Relaxed point defects in NbS3 (P-1)

Each is one defect in a periodic cell, named by the atoms that it adds and removes. Nearby atoms may have rearranged, and its site needn't be the most stable one. Unless it was free, the lattice is the bulk crystal's, which may come from another functional.

One interstitial Ta atom (Nb16S48Ta, charge +3), loosely relaxed in r2SCAN+rVV10:
65
Lattice="-1.1456 6.7321 9.1206 -1.143 -6.777 9.1034 9.9891 6.7526 0.0023" pbc="T T T"
S 9.492 5.865 1.694
S 4.111 2.564 1.753
Nb 0.646 0.828 3.12
Nb 5.597 4.275 3.092
S 3.107 0.834 4.033
S 8.151 7.551 4.043
S 8.154 4.184 4.054
S 3.155 4.291 4.209
S 0.679 -0.845 5.017
S 0.677 2.505 5.018
S 5.654 2.502 4.988
S 5.7 5.827 5.047
Nb 8.159 2.478 5.922
Nb 8.19 5.874 5.923
Nb 8.172 9.279 5.868
Nb 3.177 -0.7 5.956
Nb 3.182 2.383 5.958
Nb 3.244 6.078 6.118
S -0.609 0.833 7.342
S 4.891 7.631 7.268
S -0.795 -2.566 7.528
S 2.199 -2.538 7.468
S 7.125 0.824 7.525
S -0.817 4.182 7.53
S 2.187 4.2 7.523
S 4.193 4.179 7.55
S 7.175 4.193 7.538
S 7.294 7.595 7.542
S 7.154 10.94 7.504
S 4.23 0.847 7.636
S 2.222 0.842 7.71
S 2.087 7.635 7.831
Ta 3.945 7.603 9.453
S 3.468 -0.902 10.531
S 5.475 -0.944 10.492
S 0.475 5.851 10.65
S 8.523 5.888 10.649
S 5.628 6.029 10.577
S 0.515 -4.212 10.672
S 0.564 -0.861 10.734
S 0.543 2.482 10.715
S 5.464 2.514 10.691
S 5.623 9.127 10.695
S 8.493 9.239 10.673
S 3.458 2.471 10.783
S 8.361 2.533 10.803
S 2.945 5.891 10.82
Nb 4.447 4.379 12.139
Nb 4.521 0.619 12.236
Nb 4.417 7.512 12.235
Nb -0.465 -2.516 12.313
Nb -0.496 0.801 12.308
Nb -0.471 4.152 12.311
S 2.043 0.767 13.212
S 7.017 4.243 13.154
S 7.012 7.55 13.179
S 2.011 4.162 13.294
S 4.559 2.538 13.977
S 4.523 5.878 14.141
S -0.462 -0.849 14.214
S -0.463 2.468 14.195
Nb 7.033 5.905 15.057
Nb 2.111 2.333 15.156
S 3.057 4.206 16.625
S -1.986 0.81 16.72

One interstitial Ta atom (Nb16S48Ta, charge +1), loosely relaxed in r2SCAN+rVV10:
65
Lattice="-1.1456 6.7321 9.1206 -1.143 -6.777 9.1034 9.9891 6.7526 0.0023" pbc="T T T"
S 1.812 2.396 1.6
S 4.698 2.502 1.633
S 9.107 5.917 1.703
Nb 0.595 0.77 3.131
Nb 5.676 4.35 3.185
S 8.126 7.557 4.048
S 3.189 0.796 4.065
S 3.178 4.217 4.063
S 8.177 4.22 4.189
S 0.695 -0.854 5.047
S 0.682 2.504 4.995
S 5.696 2.487 5.009
S 5.702 5.914 5.105
Nb 3.209 2.476 5.901
Nb 3.212 -0.824 5.964
Nb 8.249 2.358 6.027
Nb 3.223 5.882 5.957
Nb 8.194 6.06 5.991
Nb 8.176 9.137 5.953
S 4.41 7.609 7.358
S 2.181 -2.581 7.49
S -0.777 -2.54 7.524
S 2.164 0.841 7.536
S 2.207 4.181 7.542
S 4.227 4.175 7.534
S 7.207 4.212 7.474
S 7.195 10.953 7.521
S 4.189 0.846 7.603
S -0.738 0.872 7.642
S -0.787 4.175 7.564
S 2.336 7.613 7.566
S 7.243 7.612 7.743
S 7.107 0.895 7.846
Ta -1.018 -5.897 9.459
S 0.471 -0.939 10.481
S 5.426 -0.903 10.496
S 8.458 5.848 10.57
S 3.53 5.886 10.564
S 5.558 5.89 10.584
S 0.669 6.041 10.585
S 3.358 -0.913 10.653
S 0.502 2.516 10.719
S 5.476 2.52 10.751
S 8.481 9.232 10.792
S 5.574 9.254 10.848
S 3.391 2.528 10.88
S 7.992 2.525 10.904
Nb -0.515 -2.487 12.218
Nb 4.502 0.647 12.239
Nb -0.521 4.395 12.153
Nb -0.457 0.612 12.254
Nb 4.549 4.366 12.302
Nb 4.529 7.401 12.301
S 2.028 0.742 13.154
S 2.042 4.267 13.161
S 7.063 7.494 13.223
S 7.032 4.287 13.324
S -0.418 2.542 13.979
S 4.543 2.488 14.061
S -0.416 -0.948 14.179
S 4.56 5.909 14.283
Nb 2.071 2.503 14.952
Nb 7.114 6.061 15.245
S -1.233 0.873 16.381
S 3.054 4.145 16.638

One interstitial Ta atom (Nb16S48Ta, charge +5), loosely relaxed in r2SCAN+rVV10:
65
Lattice="-1.1456 6.7321 9.1206 -1.143 -6.777 9.1034 9.9891 6.7526 0.0023" pbc="T T T"
S 6.786 5.759 1.515
S 9.656 5.88 1.537
S 4.11 2.543 1.737
Nb 5.578 4.21 3.13
Nb 0.665 0.783 3.19
S 8.151 7.537 4.046
S 3.104 4.209 4.053
S 8.159 4.206 4.062
S 3.161 0.785 4.167
S 0.677 2.524 5.015
S 5.656 2.513 5.012
S 5.655 5.894 5.017
S 0.693 -0.886 5.086
Nb 8.179 2.551 5.93
Nb 8.179 5.859 5.933
Nb 8.192 9.253 5.899
Nb 3.171 2.616 5.954
Nb 3.171 5.788 5.96
Nb 3.25 -0.991 6.07
S -0.607 4.204 7.357
S -0.792 0.827 7.515
S 2.197 0.835 7.529
S 7.181 0.819 7.521
S 7.129 4.203 7.523
S 2.2 7.571 7.537
S 7.181 7.583 7.534
S 7.313 10.957 7.546
S -0.836 -2.551 7.601
S 4.205 0.857 7.561
S 4.227 4.199 7.602
S 4.208 7.547 7.559
S 2.213 4.198 7.68
S 2.092 -2.554 7.805
Ta 3.958 -2.558 9.408
S 0.451 -4.285 10.635
S 0.453 -0.843 10.64
S 5.475 2.468 10.623
S 5.473 5.904 10.633
S 5.644 9.399 10.627
S 0.559 2.516 10.726
S 3.457 2.502 10.686
S 0.554 5.861 10.723
S 3.456 5.873 10.704
S 8.514 9.272 10.652
S 8.352 2.464 10.783
S 8.35 5.912 10.792
S 2.962 -0.892 10.853
Nb -0.507 -2.565 12.23
Nb 4.459 0.675 12.151
Nb 4.463 7.702 12.153
Nb -0.479 0.854 12.303
Nb -0.492 4.189 12.306
Nb 4.517 4.177 12.283
S 2.044 4.184 13.23
S 7.004 4.182 13.152
S 7.008 7.611 13.158
S 2.016 0.854 13.283
S -0.466 -0.889 14.123
S 4.558 2.425 14.064
S 4.557 5.94 14.059
S -0.453 2.524 14.203
Nb 7.047 5.886 15.002
Nb 2.105 2.63 15.188
S 3.74 4.184 16.332
S -1.939 0.8 16.627

One interstitial Ta atom (Nb16S48Ta, charge +2, atomic moments summing to 0.8 μB), loosely relaxed in r2SCAN+rVV10:
65
Lattice="-1.1456 6.7321 9.1206 -1.143 -6.777 9.1034 9.9891 6.7526 0.0023" pbc="T T T"
S 4.749 2.558 1.516
S 6.808 5.86 1.63
S 9.686 5.905 1.571
S 2.218 2.562 1.766
Nb 0.721 0.996 3.006
Nb 5.703 4.203 3.211
S 8.181 7.655 3.932
S 3.202 0.783 4.013
S 8.175 4.185 4.129
S 3.228 4.204 4.218
S 0.652 -0.77 4.94
S 0.683 2.433 5.032
S 5.663 2.421 5.01
S 5.668 5.982 5.009
Nb 8.134 2.298 5.889
Nb 8.148 6.104 5.863
Nb 8.135 9.12 5.933
Nb 3.101 -0.77 5.979
Nb 3.18 2.317 5.958
Nb 3.182 6.086 5.963
S 6.979 4.211 7.243
S 9.036 4.204 7.338
S -0.828 4.201 7.41
S 2.139 4.202 7.393
S 4.145 4.195 7.483
S -0.795 0.822 7.593
S 1.686 -2.593 7.706
S 2.178 0.815 7.714
S 4.186 0.755 7.654
S 7.18 0.817 7.696
S 2.189 7.563 7.741
S 4.198 7.631 7.674
S 7.187 7.558 7.689
Ta 0.091 -2.533 9.512
S 3.585 -0.913 10.64
S 0.561 2.521 10.599
S 5.53 2.547 10.589
S 8.371 2.684 10.627
S 5.558 5.826 10.613
S 8.535 9.244 10.595
S 3.49 2.543 10.707
S 8.362 5.734 10.707
S 3.506 5.826 10.693
S 0.567 5.86 10.724
S 5.673 9.283 10.749
S 1.056 -0.865 10.91
Nb -0.43 0.776 12.151
Nb 4.556 0.833 12.19
Nb 4.559 7.537 12.193
Nb -0.38 -2.584 12.323
Nb -0.476 4.107 12.306
Nb 4.562 4.183 12.321
S 2.05 0.882 13.146
S 7.042 7.513 13.059
S 1.981 4.167 13.262
S 7.03 4.179 13.26
S -0.455 -0.804 14.132
S -0.496 2.397 14.135
S 4.512 2.441 14.134
S 4.509 5.92 14.13
Nb 6.997 6.015 15.041
Nb 1.965 2.409 15.137
S 3.211 4.197 16.353
S 5.976 4.176 16.553
S -1.947 0.791 16.724

One interstitial Ta atom (Nb16S48Ta, charge +4, atomic moments summing to 0.9 μB), loosely relaxed in r2SCAN+rVV10:
65
Lattice="-1.1456 6.7321 9.1206 -1.143 -6.777 9.1034 9.9891 6.7526 0.0023" pbc="T T T"
S 4.105 2.546 1.742
S 9.494 5.864 1.688
Nb 0.643 0.833 3.119
Nb 5.597 4.163 3.073
S 3.105 0.836 4.038
S 8.15 7.566 4.043
S 8.151 4.169 4.051
S 3.158 4.269 4.199
S 0.678 -0.846 5.012
S 0.676 2.508 5.017
S 5.652 2.504 5.012
S 5.699 5.823 5
Nb 8.169 2.474 5.929
Nb 8.192 5.878 5.908
Nb 8.179 9.281 5.878
Nb 3.172 -0.716 5.955
Nb 3.173 2.383 5.964
Nb 3.244 6.064 6.102
S 4.889 7.607 7.247
S -0.607 0.831 7.343
S -0.797 -2.558 7.521
S 2.194 -2.539 7.486
S 7.129 0.824 7.53
S -0.814 4.191 7.526
S 2.188 4.198 7.521
S 7.175 4.2 7.53
S 7.302 7.588 7.542
S 7.159 10.947 7.508
S 4.227 0.831 7.632
S 4.194 4.176 7.555
S 2.215 0.828 7.708
S 2.087 7.607 7.828
Ta 3.948 7.592 9.435
S 3.465 -0.888 10.611
S 5.48 -0.932 10.567
S 8.523 5.89 10.646
S 5.631 6.033 10.594
S 0.497 -4.213 10.659
S 0.563 -0.86 10.728
S 0.547 2.484 10.712
S 3.457 2.493 10.747
S 5.469 2.532 10.664
S 0.467 5.85 10.652
S 5.628 9.125 10.661
S 8.502 9.239 10.664
S 8.355 2.533 10.795
S 2.95 5.903 10.841
Nb 4.452 4.37 12.144
Nb 4.42 7.544 12.236
Nb -0.47 -2.518 12.306
Nb 4.522 0.71 12.257
Nb -0.493 0.806 12.304
Nb -0.473 4.146 12.309
S 2.045 0.786 13.215
S 7.015 4.241 13.154
S 7.012 7.558 13.176
S 2.013 4.155 13.291
S 4.557 2.559 14.011
S 4.515 5.882 14.135
S -0.458 -0.85 14.206
S -0.457 2.469 14.198
Nb 7.033 5.912 15.051
Nb 2.108 2.341 15.17
S 3.054 4.21 16.648
S -1.983 0.806 16.721

One interstitial Ta atom (Nb16S48Ta, charge +5), loosely relaxed in HSE06:
65
Lattice="-1.1456 6.7321 9.1206 -1.143 -6.777 9.1034 9.9891 6.7526 0.0023" pbc="T T T"
S 6.778 5.744 1.533
S 9.676 5.88 1.574
S 4.113 2.551 1.763
Nb 5.568 4.208 3.131
Nb 0.674 0.772 3.217
S 3.1 4.208 4.031
S 8.159 4.206 4.05
S 8.153 7.528 4.041
S 3.165 0.788 4.19
S 0.672 2.53 5.007
S 5.656 2.522 5.006
S 5.655 5.886 5.01
S 0.695 -0.894 5.087
Nb 8.182 2.563 5.904
Nb 3.172 2.667 5.941
Nb 3.171 5.738 5.947
Nb 8.181 5.848 5.908
Nb 8.193 9.245 5.868
Nb 3.248 -1.025 6.075
S -0.62 4.203 7.301
S -0.803 0.824 7.468
S 2.202 0.843 7.454
S 7.186 0.826 7.464
S 4.192 0.861 7.495
S 7.137 4.203 7.483
S 4.196 7.543 7.494
S 2.205 7.566 7.463
S 7.187 7.58 7.475
S 7.333 10.956 7.502
S -0.847 -2.551 7.563
S 4.219 4.2 7.604
S 2.223 4.199 7.681
S 2.099 -2.553 7.82
Ta 3.957 -2.561 9.416
S 5.634 9.408 10.646
S 0.435 -4.292 10.674
S 0.435 -0.837 10.682
S 5.464 2.459 10.686
S 5.464 5.913 10.693
S 8.532 9.271 10.687
S 0.555 2.517 10.763
S 3.463 2.498 10.754
S 8.368 2.457 10.824
S 0.553 5.859 10.767
S 3.463 5.879 10.762
S 8.366 5.919 10.832
S 2.967 -0.904 10.875
Nb -0.509 -2.567 12.245
Nb 4.451 0.639 12.16
Nb 4.453 7.737 12.164
Nb -0.471 0.871 12.33
Nb -0.488 4.185 12.323
Nb 4.518 4.182 12.306
S 7.005 4.184 13.149
S 2.051 4.185 13.236
S 7.009 7.619 13.154
S 2.019 0.851 13.306
S -0.471 -0.894 14.115
S 4.556 2.43 14.057
S 4.555 5.938 14.058
S -0.45 2.532 14.207
Nb 7.048 5.894 14.975
Nb 2.105 2.664 15.192
S 3.736 4.184 16.344
S -1.949 0.805 16.579

One interstitial Ta atom (Nb16S48Ta, charge +4, atomic moments summing to 0.8 μB), loosely relaxed in HSE06:
65
Lattice="-1.1456 6.7321 9.1206 -1.143 -6.777 9.1034 9.9891 6.7526 0.0023" pbc="T T T"
S 9.512 5.852 1.733
S 4.103 2.517 1.785
Nb 0.63 0.835 3.144
Nb 5.589 4.089 3.073
S 3.094 0.836 4.038
S 8.153 4.149 4.042
S 8.149 7.573 4.041
S 3.159 4.26 4.21
S 0.666 -0.846 5.007
S 0.665 2.509 5.01
S 5.654 2.497 5.015
S 5.701 5.79 4.969
Nb 8.174 9.303 5.849
Nb 3.17 -0.694 5.944
Nb 8.172 2.463 5.908
Nb 8.184 5.856 5.867
Nb 3.172 2.361 5.953
Nb 3.252 6.078 6.088
S -0.627 0.831 7.27
S 4.889 7.598 7.251
S 2.203 -2.539 7.43
S -0.807 -2.559 7.471
S 7.136 0.824 7.488
S -0.82 4.199 7.473
S 2.197 4.199 7.454
S 4.186 4.176 7.496
S 7.181 4.196 7.478
S 7.324 7.585 7.486
S 7.169 10.958 7.462
S 4.214 0.829 7.617
S 2.223 0.83 7.691
S 2.107 7.599 7.839
Ta 3.956 7.588 9.45
S 5.463 -0.959 10.632
S 5.629 6.053 10.632
S 0.453 -4.211 10.699
S 3.469 -0.911 10.68
S 5.456 2.56 10.703
S 0.431 5.844 10.697
S 8.546 5.895 10.684
S 5.628 9.11 10.675
S 8.533 9.239 10.699
S 0.564 -0.857 10.765
S 0.553 2.483 10.755
S 3.463 2.522 10.783
S 8.374 2.546 10.836
S 2.954 5.92 10.884
Nb 4.448 4.392 12.158
Nb 4.415 7.561 12.242
Nb -0.464 -2.493 12.335
Nb 4.522 0.749 12.276
Nb -0.482 0.811 12.32
Nb -0.465 4.118 12.343
S 7.017 4.252 13.147
S 2.053 0.795 13.224
S 7.016 7.561 13.166
S 2.013 4.154 13.312
S 4.559 2.585 14.012
S 4.514 5.894 14.127
S -0.456 -0.84 14.21
S -0.458 2.46 14.208
Nb 7.034 5.927 15.025
Nb 2.113 2.32 15.173
S 3.046 4.209 16.591
S -1.995 0.805 16.686

One interstitial Ta atom (Nb16S48Ta, charge +3), loosely relaxed in HSE06:
65
Lattice="-1.1456 6.7321 9.1206 -1.143 -6.777 9.1034 9.9891 6.7526 0.0023" pbc="T T T"
S 9.507 5.859 1.738
S 4.115 2.558 1.797
Nb 0.646 0.832 3.143
Nb 5.589 4.293 3.103
S 3.104 0.83 4.029
S 8.154 7.546 4.043
S 8.154 4.184 4.051
S 3.155 4.297 4.224
S 0.677 -0.842 5.016
S 0.674 2.502 5.016
S 5.654 2.498 4.969
S 5.7 5.83 5.053
Nb 8.171 9.283 5.84
Nb 3.179 -0.686 5.941
Nb 3.188 2.369 5.939
Nb 8.158 2.473 5.892
Nb 8.191 5.867 5.9
Nb 3.244 6.092 6.113
S -0.627 0.833 7.299
S 4.877 7.63 7.28
S 2.209 -2.536 7.415
S -0.803 -2.573 7.481
S 7.132 0.825 7.475
S -0.826 4.184 7.48
S 2.197 4.197 7.465
S 4.187 4.175 7.496
S 7.184 4.188 7.488
S 7.3 7.596 7.494
S 7.162 10.94 7.452
S 4.22 0.847 7.608
S 2.228 0.844 7.679
S 2.105 7.634 7.834
Ta 3.949 7.607 9.481
S 5.466 -0.943 10.52
S 3.476 -0.9 10.554
S 5.625 6.031 10.601
S 0.51 -4.208 10.721
S 5.456 2.515 10.744
S 0.461 5.843 10.702
S 8.537 5.888 10.69
S 5.616 9.127 10.734
S 8.505 9.238 10.711
S 0.559 -0.861 10.781
S 0.536 2.482 10.757
S 3.465 2.473 10.835
S 8.378 2.538 10.847
S 2.948 5.897 10.844
Nb 4.443 4.391 12.149
Nb 4.409 7.51 12.23
Nb -0.462 -2.509 12.342
Nb 4.516 0.606 12.251
Nb -0.493 0.805 12.331
Nb -0.47 4.136 12.341
S 7.016 4.247 13.149
S 2.043 0.765 13.219
S 7.009 7.547 13.17
S 2.012 4.163 13.309
S 4.557 2.534 13.968
S 4.523 5.883 14.131
S -0.463 -0.843 14.217
S -0.462 2.461 14.203
Nb 7.033 5.909 15.03
Nb 2.115 2.318 15.151
S 3.051 4.206 16.57
S -1.996 0.811 16.678

One interstitial Ta atom (Nb16S48Ta, charge +2, atomic moments summing to 0.8 μB), relaxed in HSE06:
65
Lattice="-1.1456 6.7321 9.1206 -1.143 -6.777 9.1034 9.9891 6.7526 0.0023" pbc="T T T"
S 4.784 2.563 1.55
S 9.703 5.926 1.61
S 6.806 5.863 1.676
S 2.216 2.576 1.798
Nb 0.724 1.02 3.016
Nb 5.713 4.205 3.24
S 8.181 7.664 3.932
S 3.201 0.79 4.008
S 8.182 4.196 4.147
S 3.236 4.202 4.219
S 0.651 -0.73 4.948
S 0.686 2.439 5.02
S 5.676 2.419 5.006
S 5.677 5.989 5.008
Nb 3.19 2.314 5.938
Nb 8.149 2.292 5.864
Nb 3.189 6.09 5.942
Nb 8.157 6.115 5.853
Nb 8.133 9.119 5.91
Nb 3.095 -0.742 5.967
S 6.996 4.211 7.195
S 2.155 4.201 7.337
S 9.025 4.202 7.324
S -0.842 4.204 7.358
S 4.143 4.198 7.429
S -0.809 0.837 7.563
S 4.176 0.761 7.628
S 7.185 0.82 7.644
S 4.178 7.629 7.646
S 7.188 7.569 7.644
S 1.648 -2.59 7.711
S 2.187 0.833 7.68
S 2.188 7.55 7.699
Ta 0.088 -2.545 9.516
S 5.508 2.556 10.641
S 3.633 -0.917 10.667
S 0.559 2.499 10.686
S 3.494 2.55 10.747
S 8.38 2.694 10.66
S 8.371 5.711 10.705
S 3.503 5.822 10.739
S 5.521 5.818 10.654
S 8.552 9.221 10.679
S 0.564 5.879 10.759
S 5.666 9.287 10.795
S 1.067 -0.909 10.939
Nb -0.423 0.685 12.145
Nb 4.557 0.841 12.21
Nb 4.558 7.533 12.213
Nb -0.372 -2.575 12.322
Nb -0.472 4.15 12.34
Nb 4.545 4.182 12.355
S 2.048 0.866 13.134
S 7.041 7.497 13.052
S 1.974 4.172 13.29
S 7.022 4.181 13.265
S -0.457 -0.808 14.127
S -0.498 2.355 14.103
S 4.5 2.435 14.136
S 4.5 5.931 14.134
Nb 6.991 6.021 15.018
Nb 1.951 2.377 15.111
S 3.197 4.191 16.286
S 5.979 4.179 16.492
S -1.958 0.788 16.683

One interstitial Ta atom (Nb16S48Ta, charge +1), loosely relaxed in HSE06:
65
Lattice="-1.1456 6.7321 9.1206 -1.143 -6.777 9.1034 9.9891 6.7526 0.0023" pbc="T T T"
S 1.811 2.393 1.641
S 4.709 2.503 1.695
S 9.114 5.924 1.728
Nb 0.59 0.768 3.129
Nb 5.678 4.365 3.209
S 8.125 7.551 4.043
S 3.185 0.789 4.06
S 3.177 4.222 4.06
S 8.181 4.226 4.203
S 0.696 -0.849 5.039
S 0.684 2.5 4.978
S 5.697 2.482 4.998
S 5.699 5.917 5.112
Nb 3.212 -0.822 5.94
Nb 3.211 2.474 5.871
Nb 3.221 5.876 5.937
Nb 8.18 9.124 5.932
Nb 8.248 2.344 6.019
Nb 8.197 6.074 5.975
S 4.39 7.611 7.315
S 2.191 -2.581 7.441
S 7.216 4.212 7.42
S -0.784 -2.54 7.469
S 2.173 0.845 7.484
S -0.794 4.171 7.51
S 2.216 4.174 7.494
S 4.22 4.168 7.488
S 2.34 7.618 7.516
S 7.205 10.948 7.464
S 4.181 0.849 7.557
S -0.748 0.873 7.613
S 7.249 7.615 7.709
S 7.126 0.896 7.845
Ta -1.014 -5.893 9.49
S 0.464 -0.939 10.517
S 5.411 -0.906 10.523
S 8.467 5.849 10.598
S 3.545 5.883 10.594
S 5.555 5.885 10.626
S 0.667 6.043 10.612
S 3.37 -0.916 10.676
S 0.492 2.517 10.773
S 5.462 2.519 10.81
S 8.487 9.234 10.847
S 3.403 2.527 10.934
S 7.997 2.518 10.95
S 5.568 9.256 10.911
Nb -0.52 -2.479 12.229
Nb -0.525 4.407 12.164
Nb -0.461 0.603 12.272
Nb 4.498 0.631 12.26
Nb 4.55 4.377 12.327
Nb 4.531 7.389 12.321
S 2.027 0.735 13.156
S 2.04 4.275 13.157
S 7.065 7.489 13.23
S 7.035 4.294 13.338
S -0.42 2.54 13.972
S 4.541 2.484 14.048
S -0.418 -0.946 14.183
S 4.56 5.915 14.289
Nb 2.072 2.509 14.925
Nb 7.113 6.074 15.239
S -1.25 0.874 16.392
S 3.047 4.145 16.59
